Relaxed surfaces of CNa (Immm)

Miller indices refer to the conventional cell with roughly a = 4.9 Å, b = 4.3 Å, c = 34.4 Å. A slab's termination, or an adsorbate's site, needn't be the most stable one. Unless it was free, the lattice is the bulk crystal's, which may come from another functional.

A (001) slab (8 C and 8 Na atoms), relaxed in r2SCAN+rVV10 with the first 4 atoms held:
16
Lattice="4.2642 0 0 0 4.9295 0 0 0 30.5855" pbc="T T F"
Na 2.132 2.465 13.121
Na 0 0 14.945
Na 2.132 2.465 16.907
Na 0 0 18.678
Na 0 0 7.537
Na 2.132 2.465 9.347
Na 0 0 11.206
Na 2.132 2.465 20.635
C 0.71 0 23.113
C 3.554 0 23.113
C 1.42 1.231 23.116
C 2.844 1.231 23.116
C 0.711 2.465 23.115
C 3.553 2.465 23.115
C 1.42 3.699 23.116
C 2.844 3.699 23.116

A (109) slab (32 C and 32 Na atoms), relaxed in r2SCAN+rVV10 with the first 20 atoms held:
64
Lattice="4.2642 0 0 2.1321 28.7474 0 0 0 27.1602" pbc="T T F"
C 2.844 27.794 11.461
C 5.685 27.794 11.461
C 1.422 0 12.247
C 2.842 0 12.247
C 0.712 0.954 13.033
C 3.552 0.954 13.033
Na 4.264 5.406 13.438
Na 2.132 8.567 13.479
Na 4.264 11.595 13.681
Na 2.132 14.744 13.735
C 1.424 1.902 13.815
C 2.84 1.902 13.815
Na 4.264 17.807 13.895
Na 2.132 20.957 13.948
Na 4.264 23.985 14.15
Na 2.132 27.145 14.191
C 0.712 2.85 14.596
C 3.552 2.85 14.596
C 1.422 3.804 15.382
C 2.842 3.804 15.382
Na 2.132 8.031 7.694
Na 2.132 20.606 7.688
Na 4.264 11.128 7.772
Na 4.264 4.912 7.858
Na 2.132 14.181 7.9
Na 4.264 17.268 8.015
C 3.597 22.371 8.68
C 4.932 22.371 8.68
C 2.843 23.552 8.975
C 5.685 23.552 8.975
C 3.552 24.691 9.457
C 4.977 24.691 9.457
C 2.842 25.782 10.047
C 5.687 25.782 10.047
Na 4.264 20.538 10.415
Na 2.132 5.562 10.572
Na 4.264 8.471 10.618
Na 2.132 11.453 10.664
C 3.555 26.808 10.723
C 4.974 26.808 10.723
Na 4.264 2.472 10.792
Na 4.264 14.471 10.814
Na 2.132 17.525 10.932
Na 2.132 23.393 11.472
Na 4.264 8.932 16.024
C 0.711 4.774 16.152
C 3.553 4.774 16.152
Na 4.264 1.092 16.645
Na 4.264 14.001 16.641
Na 4.264 20.389 16.821
C 1.424 5.771 16.873
C 2.84 5.771 16.873
Na 2.132 17.122 16.882
Na 2.132 23.549 16.976
Na 4.264 26.744 17.109
C 0.714 6.816 17.541
C 3.55 6.816 17.541
Na 2.132 10.996 17.665
C 1.422 7.913 18.115
C 2.843 7.913 18.115
C 0.672 9.05 18.561
C 3.592 9.05 18.561
Na 2.132 14.18 19.642
Na 4.264 10.819 20.166

A (109) slab (48 C and 48 Na atoms), relaxed in r2SCAN+rVV10 with the first 20 atoms held:
96
Lattice="4.2642 0 0 2.1321 28.7474 0 0 0 33.431" pbc="T T F"
C 0.712 2.85 14.596
C 3.552 2.85 14.596
C 1.422 3.804 15.382
C 2.842 3.804 15.382
C 0.712 4.757 16.168
C 3.552 4.757 16.168
Na 4.264 9.21 16.574
Na 2.132 12.37 16.615
Na 4.264 15.399 16.816
Na 2.132 18.548 16.87
C 1.424 5.706 16.95
C 2.84 5.706 16.95
Na 4.264 21.611 17.03
Na 2.132 24.76 17.084
Na 4.264 2.201 17.326
Na 4.264 27.788 17.285
C 0.712 6.654 17.732
C 3.552 6.654 17.732
C 1.422 7.608 18.518
C 2.842 7.608 18.518
Na 2.132 20.725 7.548
Na 4.264 11.56 7.786
Na 2.132 8.479 7.882
Na 2.132 14.592 7.954
Na 4.264 17.527 8.034
Na 4.264 5.422 8.484
C 3.597 22.506 8.485
C 4.931 22.506 8.485
C 2.843 23.672 8.831
C 5.685 23.672 8.831
C 3.551 24.805 9.32
C 4.977 24.805 9.32
C 2.842 25.898 9.906
C 5.687 25.898 9.906
Na 4.264 20.822 10.347
C 3.555 26.922 10.586
C 4.973 26.922 10.586
Na 4.264 9.125 10.714
Na 2.132 12.007 10.7
Na 4.264 14.961 10.898
Na 2.132 17.903 10.933
Na 2.132 6.327 11.125
C 2.843 27.899 11.331
C 5.685 27.899 11.331
Na 2.132 23.704 11.459
Na 4.264 3.384 11.655
C 1.422 0.093 12.126
C 2.842 0.093 12.126
C 0.712 1.014 12.948
C 3.553 1.014 12.948
Na 2.132 9.363 13.595
Na 4.264 12.245 13.695
C 1.424 1.93 13.777
C 2.84 1.93 13.777
Na 2.132 21.075 13.812
Na 2.132 15.225 13.862
Na 4.264 18.149 13.89
Na 4.264 6.382 14.023
Na 2.132 27.215 14.134
Na 4.264 24.085 14.33
C 0.711 8.531 19.338
C 3.554 8.531 19.338
Na 2.132 15.926 19.428
Na 4.264 12.86 19.766
Na 4.264 4.919 19.887
Na 2.132 21.852 19.925
Na 4.264 18.926 19.953
Na 4.264 24.775 20.103
C 1.424 9.441 20.173
C 2.84 9.441 20.173
Na 2.132 27.704 20.168
Na 2.132 1.882 20.32
C 3.553 10.354 21.004
C 4.976 10.354 21.004
C 1.424 11.294 21.809
C 2.84 11.294 21.809
Na 4.264 7.838 22.109
Na 4.264 16.289 22.2
C 3.553 12.267 22.567
C 4.975 12.267 22.567
Na 2.132 4.867 22.893
Na 4.264 21.411 22.855
Na 2.132 24.449 23.073
Na 4.264 27.492 23.054
Na 4.264 1.79 23.207
C 1.424 13.279 23.264
C 2.84 13.279 23.264
Na 2.132 18.5 23.774
C 3.55 14.348 23.891
C 4.978 14.348 23.891
C 1.422 15.472 24.409
C 2.843 15.472 24.409
C 3.592 16.631 24.787
C 4.936 16.631 24.787
Na 2.132 21.7 25.853
Na 4.264 18.477 26.301

A (001) slab (16 C and 16 Na atoms), relaxed in r2SCAN+rVV10 with the first 10 atoms held:
32
Lattice="4.2642 0 0 0 9.859 0 0 0 33.1047" pbc="T T F"
Na 2.132 2.465 13.121
Na 2.132 7.394 13.121
Na 0 0 14.945
Na 0 4.93 14.945
Na 2.132 2.465 16.907
Na 2.132 7.394 16.907
Na 0 0 18.678
Na 0 4.93 18.678
Na 2.132 2.465 20.656
Na 2.132 7.394 20.656
Na 0 0.008 7.629
Na 2.132 2.626 9.295
Na 2.132 7.24 9.294
Na 0 0.002 11.163
Na 0 4.932 11.273
C 0.708 0.113 23.199
C 3.556 0.113 23.199
C 1.421 1.342 23.203
C 2.844 1.342 23.203
C 0.711 2.574 23.201
C 3.553 2.574 23.201
C 1.421 3.806 23.2
C 2.844 3.806 23.2
C 0.708 5.034 23.196
C 3.556 5.034 23.196
C 1.422 6.266 23.192
C 2.842 6.266 23.192
C 0.708 7.504 23.191
C 3.556 7.504 23.191
C 1.422 8.741 23.192
C 2.842 8.741 23.192
Na 2.132 7.484 25.674

A (017) slab (32 C and 32 Na atoms), relaxed in r2SCAN+rVV10 with the first 24 atoms held:
64
Lattice="4.9295 0 0 -2.4648 23.6025 0 0 0 27.5356" pbc="T T F"
C 0 1.797 11.566
C 2.465 1.796 11.568
Na 2.465 7.529 11.657
Na 0 4.648 12.057
Na 2.465 21.651 12.175
Na 0 18.77 12.575
C 0 0.899 12.666
C 2.465 0.901 12.664
Na 2.465 16.05 13.108
C 1.236 0.45 13.216
C 3.694 0.45 13.216
Na 0 13.182 13.519
Na 2.465 10.421 14.017
C -1.229 23.152 14.319
C 1.229 23.152 14.319
Na 0 7.552 14.428
C 0 22.702 14.871
C 2.465 22.703 14.869
Na 2.465 4.833 14.96
Na 0 1.952 15.361
Na 2.465 18.954 15.478
Na 0 16.073 15.879
C 0 21.807 15.968
C 2.465 21.805 15.97
Na 0 6.189 6.211
Na 2.465 15.046 7.851
C 1.235 5.389 8.06
C 3.695 5.389 8.06
Na 0 12.067 8.126
Na 2.465 7.531 8.165
C 0 4.846 8.515
C 2.465 4.847 8.522
Na 0 0.704 9.045
Na 0 21.297 9.335
C 0 3.75 9.48
C 2.465 3.764 9.496
C 1.236 3.246 9.982
C 3.693 3.246 9.982
Na 2.465 18.349 9.952
Na 0 15.508 10.414
Na 2.465 12.75 10.805
C 1.236 2.263 11.029
C 3.693 2.263 11.029
Na 0 9.989 11.119
Na 2.465 13.613 16.417
C -1.229 21.339 16.507
C 1.229 21.339 16.507
Na 0 10.853 16.73
Na 2.465 8.094 17.121
Na 0 5.254 17.584
C -1.229 20.356 17.553
C 1.229 20.356 17.553
C 0 19.839 18.04
C 2.465 19.852 18.055
Na 2.465 2.306 18.201
Na 2.465 22.899 18.49
C 0 18.755 19.014
C 2.465 18.757 19.02
Na 2.465 11.535 19.41
Na 0 16.071 19.371
C -1.23 18.213 19.476
C 1.23 18.213 19.476
Na 0 8.557 19.685
Na 2.465 17.414 21.324

A (0 1 13) slab (40 C and 40 Na atoms), relaxed in r2SCAN+rVV10 with the first 32 atoms held:
80
Lattice="4.9295 0 0 -2.4648 33.2051 0 0 0 26.0961" pbc="T T F"
Na 0 30.453 10.874
C 0 11.865 11.091
C 2.465 11.867 11.09
Na 0 0.108 11.338
C 1.236 11.273 11.482
C 3.694 11.273 11.482
Na 2.465 2.862 11.642
Na 0 15.625 11.629
Na 0 5.732 12.119
Na 2.465 18.494 12.106
C 1.236 10.084 12.266
C 3.694 10.084 12.266
Na 0 21.249 12.41
C 0 9.492 12.657
C 2.465 9.489 12.658
Na 2.465 24.109 12.874
Na 0 26.893 13.222
C 0 8.306 13.439
C 2.465 8.308 13.438
Na 2.465 29.753 13.686
C 1.236 7.713 13.83
C 3.694 7.713 13.83
Na 0 12.066 13.977
Na 0 32.508 13.99
Na 0 2.172 14.467
Na 2.465 14.935 14.454
C 1.236 6.525 14.614
C 3.694 6.525 14.614
Na 0 17.69 14.758
C 0 5.932 15.005
C 2.465 5.93 15.006
Na 2.465 20.55 15.222
Na 0 19.116 6.865
Na 0 13.031 7.638
Na 2.465 24.365 7.64
Na 0 27.478 7.955
C -1.235 17.687 8.33
C 1.235 17.687 8.33
Na 2.465 30.505 8.294
C 0 17.009 8.548
C 2.465 17.01 8.561
Na 2.465 0.378 8.653
Na 2.465 19.772 8.946
C 0 15.63 9.037
Na 0 3.299 9.131
C 2.465 15.641 9.069
Na 2.465 6.237 9.307
C 1.237 14.98 9.336
C 3.693 14.98 9.336
Na 0 9.214 9.725
C 1.237 13.699 9.99
C 3.693 13.699 9.99
Na 0 24.236 10.217
C 0 13.082 10.348
C 2.465 13.079 10.347
Na 2.465 27.307 10.577
Na 0 23.695 15.519
C 0 4.716 15.748
C 2.465 4.718 15.75
Na 2.465 26.767 15.88
C 1.237 4.098 16.106
C 3.693 4.098 16.106
Na 0 8.583 16.371
C 1.237 2.817 16.76
C 3.693 2.817 16.76
Na 2.465 11.56 16.789
C 2.465 2.156 17.028
Na 0 14.499 16.965
C 0 2.167 17.059
Na 0 31.23 17.15
Na 2.465 17.419 17.443
C 0 0.788 17.548
C 2.465 0.788 17.535
C 1.235 0.11 17.766
C 3.695 0.11 17.766
Na 0 20.497 17.802
Na 2.465 23.525 18.142
Na 0 4.767 18.458
Na 0 26.637 18.456
Na 2.465 31.886 19.231

A (0 1 11) slab (32 C and 32 Na atoms), relaxed in r2SCAN+rVV10 with the first 23 atoms held:
64
Lattice="4.9295 0 0 -2.4648 29.7385 0 0 0 25.222" pbc="T T F"
Na 0 16.324 10.632
Na 2.465 19.094 10.718
C -1.236 26.342 10.77
C 1.236 26.342 10.77
Na 0 21.992 10.967
C 0 25.782 11.206
C 2.465 25.78 11.208
C 0 24.662 12.08
C 2.465 24.664 12.078
Na 0 28.453 12.319
C -1.236 24.102 12.516
C 1.236 24.102 12.516
Na 0 1.612 12.568
Na 2.465 4.382 12.654
Na 0 7.27 12.89
Na 2.465 10.073 13.018
Na 0 12.961 13.254
Na 2.465 15.731 13.34
C -1.236 22.979 13.392
C 1.236 22.979 13.392
Na 0 18.629 13.589
C 0 22.419 13.828
C 2.465 22.417 13.83
Na 2.465 1.372 6.816
Na 2.465 10.581 7.806
Na 0 13.443 7.973
Na 2.465 16.403 7.968
Na 2.465 22.26 8.144
Na 0 19.322 8.168
C 1.23 0.256 8.485
C 3.699 0.256 8.485
Na 0 25.256 8.503
C 0 29.375 8.824
C 2.465 29.373 8.827
Na 0 2.281 9.113
C 0 28.112 9.555
C 2.465 28.119 9.568
C -1.236 27.518 9.945
C 1.236 27.518 9.945
Na 2.465 7.432 10.122
Na 0 10.354 10.398
Na 2.465 13.27 10.552
C 0 21.273 14.673
C 2.465 21.276 14.675
Na 0 25.202 14.949
C -1.236 20.696 15.089
C 1.236 20.696 15.089
Na 2.465 1.341 15.162
Na 2.465 28.113 15.223
Na 0 4.227 15.399
Na 2.465 7.146 15.509
Na 0 10.195 15.693
C -1.236 19.498 15.882
C 1.236 19.498 15.882
C 2.465 18.883 16.236
C 0 18.893 16.256
Na 2.465 14.912 16.694
C 0 17.605 16.945
C 2.465 17.605 16.938
C -1.235 16.974 17.264
C 1.235 16.974 17.264
Na 0 21.821 17.339
Na 2.465 24.732 17.649
Na 0 15.824 18.911

A (0 1 13) slab (40 C and 40 Na atoms), relaxed in r2SCAN+rVV10 with the first 31 atoms held:
80
Lattice="4.9295 0 0 -2.4648 33.2051 0 0 0 26.5736" pbc="T T F"
C 0 11.865 11.091
C 2.465 11.867 11.09
Na 0 0.108 11.338
C 1.236 11.273 11.482
C 3.694 11.273 11.482
Na 2.465 2.862 11.642
Na 0 15.625 11.629
Na 0 5.732 12.119
Na 2.465 18.494 12.106
C 1.236 10.084 12.266
C 3.694 10.084 12.266
Na 0 21.249 12.41
C 0 9.492 12.657
C 2.465 9.489 12.658
Na 2.465 24.109 12.874
Na 0 26.893 13.222
C 0 8.306 13.439
C 2.465 8.308 13.438
Na 2.465 29.753 13.686
C 1.236 7.713 13.83
C 3.694 7.713 13.83
Na 0 12.066 13.977
Na 0 32.508 13.99
Na 0 2.172 14.467
Na 2.465 14.935 14.454
C 1.236 6.525 14.614
C 3.694 6.525 14.614
Na 0 17.69 14.758
C 0 5.932 15.005
C 2.465 5.93 15.006
Na 2.465 20.55 15.222
Na 0 19.206 7.054
Na 2.465 24.126 7.62
Na 0 27.366 7.941
Na 2.465 30.434 8.356
C -1.235 17.758 8.517
C 1.235 17.758 8.517
Na 2.465 0.252 8.69
C 0 17.064 8.7
C 2.465 17.066 8.718
Na 0 3.186 9.113
C 0 15.665 9.117
Na 2.465 19.88 9.065
C 2.465 15.676 9.156
Na 2.465 6.098 9.323
C 1.234 15.004 9.387
C 3.695 15.004 9.387
Na 0 8.929 9.947
C 1.234 13.705 9.999
C 3.696 13.705 9.999
Na 0 24.164 10.202
C 0 13.081 10.342
C 2.465 13.085 10.349
Na 2.465 27.191 10.56
Na 0 30.186 10.939
Na 0 23.359 15.541
Na 2.465 25.998 15.73
C 0 4.736 15.774
C 2.465 4.74 15.778
C 1.236 4.139 16.16
C 3.693 4.139 16.16
Na 0 8.567 16.404
Na 2.465 11.54 16.789
C 1.236 2.924 16.922
C 3.693 2.924 16.922
Na 0 14.458 16.952
Na 2.465 29.013 17.211
C 0 2.318 17.295
C 2.465 2.312 17.284
Na 2.465 17.333 17.438
Na 0 31.627 17.605
Na 0 20.27 17.836
C 0 1.044 18.002
C 2.465 1.045 17.998
Na 2.465 23.214 18.228
C 1.234 0.413 18.331
C 3.696 0.413 18.331
Na 0 26.335 18.356
Na 0 4.958 18.479
Na 2.465 32.219 19.821
